Relaxed structures: Cu(111) on V2C(110) (ζ-Fe2N structure)

The metal film is strained to fit the substrate, and the learned potential PET-MAD placed it. DFT then relaxed the substrate's upper half and the film's two nearest planes, with the rest of the film rigid.

The substrate's slab alone (36 C and 72 V atoms), relaxed in r2SCAN+rVV10:
108
Lattice="0 4.994 0 -21.8568 0 0 0 0 28.656" pbc="T T F"
V -21.559 0.359 5.5
V -14.273 0.359 5.5
V -6.988 0.359 5.5
V -17.918 2.138 5.5
V -10.632 2.138 5.5
V -3.346 2.138 5.5
C -20.84 3.677 5.989
C -13.554 3.677 5.989
C -6.268 3.677 5.989
C -17.197 3.813 5.989
C -9.911 3.813 5.989
C -2.626 3.813 5.989
V -15.392 2.959 6.362
V -8.106 2.959 6.362
V -0.82 2.959 6.362
V -19.034 4.532 6.363
V -11.749 4.532 6.363
V -4.463 4.532 6.363
V -16.54 0.386 7.074
V -9.254 0.386 7.074
V -1.969 0.386 7.074
C -18.355 1.248 7.144
C -14.712 1.249 7.144
C -11.07 1.248 7.144
C -7.427 1.249 7.144
C -3.784 1.248 7.144
C -0.141 1.249 7.144
V -20.182 2.11 7.074
V -12.897 2.11 7.074
V -5.611 2.11 7.074
V -17.586 2.918 7.968
V -10.301 2.918 7.968
V -3.015 2.918 7.968
V -21.229 4.572 7.967
V -13.944 4.572 7.967
V -6.658 4.572 7.967
V -18.726 0.382 8.883
V -11.441 0.382 8.883
V -4.155 0.382 8.883
V -15.084 2.115 8.883
V -7.798 2.115 8.883
V -0.512 2.115 8.883
V -19.784 2.876 9.702
V -12.499 2.876 9.702
V -5.213 2.876 9.702
V -16.142 4.615 9.702
V -8.856 4.615 9.702
V -1.571 4.615 9.702
C -21.62 3.745 9.756
C -17.977 3.745 9.756
C -14.334 3.745 9.756
C -10.691 3.745 9.756
C -7.049 3.745 9.756
C -3.406 3.745 9.756
C -15.485 1.247 10.636
C -4.556 1.25 10.636
V -20.941 0.374 10.714
V -13.66 0.39 10.666
V -6.378 0.373 10.703
C -8.191 1.235 10.662
C -0.901 1.241 10.658
C -19.119 1.262 10.662
C -11.829 1.256 10.659
V -17.307 2.124 10.703
V -10.013 2.123 10.713
V -2.732 2.107 10.666
V -14.722 2.876 11.499
V -7.438 2.876 11.534
V -0.134 2.887 11.527
V -18.366 4.615 11.534
V -11.062 4.603 11.527
V -3.793 4.615 11.5
V -15.893 0.405 12.413
V -4.964 2.092 12.413
V -8.57 0.413 12.462
V -1.301 0.468 12.472
V -12.229 2.028 12.472
V -19.498 2.084 12.462
V -2.354 2.903 13.19
V -13.283 4.587 13.188
V -16.919 2.843 13.342
C -11.464 3.718 13.282
C -7.799 3.729 13.292
C -4.239 3.71 13.265
C -18.727 3.762 13.293
C -15.168 3.781 13.265
C -0.535 3.772 13.282
V -5.99 4.646 13.342
V -9.623 2.888 13.358
V -20.551 4.603 13.357
V -3.518 0.386 14.004
V -14.445 2.111 14.004
V -10.839 0.449 14.069
V -18.073 0.48 14.108
V -21.767 2.047 14.067
V -7.145 2.019 14.106
C -5.289 1.223 14.339
C -16.216 1.273 14.339
C -19.937 1.204 14.42
C -9.008 1.293 14.421
C -12.737 1.092 14.471
C -1.808 1.404 14.471
V -3.986 2.646 14.89
V -11.991 2.809 14.906
V -19.256 2.896 14.921
V -8.328 4.594 14.921
V -1.061 4.681 14.905
V -14.908 4.846 14.889

The substrate's slab alone (36 C and 72 V atoms), relaxed in r2SCAN+rVV10:
108
Lattice="0 4.994 0 -21.8568 0 0 0 0 28.656" pbc="T T F"
V -21.559 0.359 5.5
V -14.273 0.359 5.5
V -6.988 0.359 5.5
V -17.918 2.138 5.5
V -10.632 2.138 5.5
V -3.346 2.138 5.5
C -20.84 3.677 5.989
C -13.554 3.677 5.989
C -6.268 3.677 5.989
C -17.197 3.813 5.989
C -9.911 3.813 5.989
C -2.626 3.813 5.989
V -15.392 2.959 6.362
V -8.106 2.959 6.362
V -0.82 2.959 6.362
V -19.034 4.532 6.363
V -11.749 4.532 6.363
V -4.463 4.532 6.363
V -16.54 0.386 7.074
V -9.254 0.386 7.074
V -1.969 0.386 7.074
C -18.355 1.248 7.144
C -14.712 1.249 7.144
C -11.07 1.248 7.144
C -7.427 1.249 7.144
C -3.784 1.248 7.144
C -0.141 1.249 7.144
V -20.182 2.11 7.074
V -12.897 2.11 7.074
V -5.611 2.11 7.074
V -17.586 2.918 7.968
V -10.301 2.918 7.968
V -3.015 2.918 7.968
V -21.229 4.572 7.967
V -13.944 4.572 7.967
V -6.658 4.572 7.967
V -18.726 0.382 8.883
V -11.441 0.382 8.883
V -4.155 0.382 8.883
V -15.084 2.115 8.883
V -7.798 2.115 8.883
V -0.512 2.115 8.883
V -19.784 2.876 9.702
V -12.499 2.876 9.702
V -5.213 2.876 9.702
V -16.142 4.615 9.702
V -8.856 4.615 9.702
V -1.571 4.615 9.702
C -21.62 3.745 9.756
C -17.977 3.745 9.756
C -14.334 3.745 9.756
C -10.691 3.745 9.756
C -7.049 3.745 9.756
C -3.406 3.745 9.756
C -15.479 1.237 10.649
C -8.193 1.237 10.649
C -0.908 1.237 10.649
C -19.122 1.26 10.649
C -11.836 1.26 10.649
C -4.551 1.26 10.649
V -20.944 0.377 10.707
V -13.659 0.377 10.707
V -6.373 0.377 10.707
V -17.302 2.121 10.707
V -10.016 2.121 10.707
V -2.73 2.121 10.707
V -14.723 2.873 11.519
V -7.437 2.873 11.519
V -0.151 2.873 11.519
V -18.365 4.618 11.519
V -11.08 4.618 11.519
V -3.794 4.618 11.519
V -15.863 0.418 12.439
V -8.577 0.418 12.439
V -1.292 0.418 12.439
V -19.505 2.079 12.439
V -12.22 2.079 12.439
V -4.934 2.079 12.439
V -16.912 2.884 13.331
V -9.626 2.884 13.331
V -2.341 2.884 13.331
C -18.738 3.749 13.259
C -15.095 3.742 13.258
C -11.452 3.749 13.259
C -7.81 3.742 13.258
C -4.167 3.749 13.259
C -0.524 3.742 13.258
V -20.555 4.607 13.331
V -13.269 4.607 13.331
V -5.983 4.607 13.331
V -18.053 0.463 14.041
V -10.767 0.463 14.041
V -3.482 0.463 14.041
V -21.696 2.034 14.04
V -14.41 2.034 14.04
V -7.125 2.034 14.04
C -19.891 1.18 14.415
C -12.605 1.18 14.415
C -5.32 1.18 14.415
C -16.248 1.316 14.415
C -8.962 1.316 14.415
C -1.677 1.316 14.415
V -19.171 2.856 14.903
V -11.885 2.856 14.903
V -4.6 2.856 14.903
V -15.527 4.635 14.903
V -8.241 4.635 14.903
V -0.956 4.635 14.903

The strained film alone (80 Cu atoms), relaxed in r2SCAN+rVV10:
80
Lattice="0 4.994 0 -21.8568 0 0 0 0 28.656" pbc="T T F"
Cu -20.604 0.316 17.237
Cu -16.232 0.316 17.237
Cu -11.861 0.316 17.237
Cu -7.49 0.316 17.237
Cu -3.118 0.316 17.237
Cu -18.418 1.565 17.237
Cu -14.047 1.565 17.237
Cu -9.675 1.565 17.237
Cu -5.304 1.565 17.237
Cu -0.933 1.565 17.237
Cu -20.604 2.813 17.237
Cu -16.232 2.813 17.237
Cu -11.861 2.813 17.237
Cu -7.49 2.813 17.237
Cu -3.118 2.813 17.237
Cu -18.418 4.062 17.237
Cu -14.046 4.062 17.237
Cu -9.675 4.062 17.237
Cu -5.304 4.062 17.237
Cu -0.933 4.062 17.237
Cu -19.17 0.316 19.272
Cu -14.799 0.316 19.272
Cu -10.428 0.316 19.272
Cu -6.056 0.316 19.272
Cu -1.685 0.316 19.272
Cu -21.356 1.565 19.272
Cu -16.985 1.565 19.272
Cu -12.613 1.564 19.272
Cu -8.242 1.565 19.272
Cu -3.871 1.564 19.272
Cu -19.17 2.813 19.272
Cu -14.799 2.813 19.272
Cu -10.428 2.813 19.272
Cu -6.056 2.813 19.272
Cu -1.685 2.813 19.272
Cu -21.356 4.062 19.272
Cu -16.985 4.061 19.272
Cu -12.613 4.062 19.272
Cu -8.242 4.062 19.272
Cu -3.871 4.061 19.272
Cu -17.764 0.316 21.311
Cu -13.393 0.316 21.311
Cu -9.022 0.316 21.311
Cu -4.65 0.316 21.311
Cu -0.279 0.316 21.311
Cu -19.95 1.564 21.311
Cu -15.579 1.564 21.311
Cu -11.207 1.564 21.311
Cu -6.836 1.564 21.311
Cu -2.464 1.564 21.311
Cu -17.764 2.813 21.311
Cu -13.393 2.813 21.311
Cu -9.022 2.813 21.311
Cu -4.65 2.813 21.311
Cu -0.279 2.813 21.311
Cu -19.95 4.061 21.311
Cu -15.579 4.061 21.311
Cu -11.207 4.061 21.311
Cu -6.836 4.061 21.311
Cu -2.464 4.061 21.311
Cu -20.678 0.316 23.367
Cu -16.307 0.316 23.367
Cu -11.936 0.316 23.367
Cu -7.564 0.316 23.367
Cu -3.193 0.316 23.367
Cu -18.493 1.564 23.367
Cu -14.121 1.564 23.367
Cu -9.75 1.564 23.367
Cu -5.379 1.564 23.367
Cu -1.007 1.564 23.367
Cu -20.678 2.813 23.367
Cu -16.307 2.813 23.367
Cu -11.936 2.813 23.367
Cu -7.564 2.813 23.367
Cu -3.193 2.813 23.367
Cu -18.493 4.061 23.367
Cu -14.121 4.061 23.367
Cu -9.75 4.061 23.367
Cu -5.379 4.061 23.367
Cu -1.007 4.061 23.367
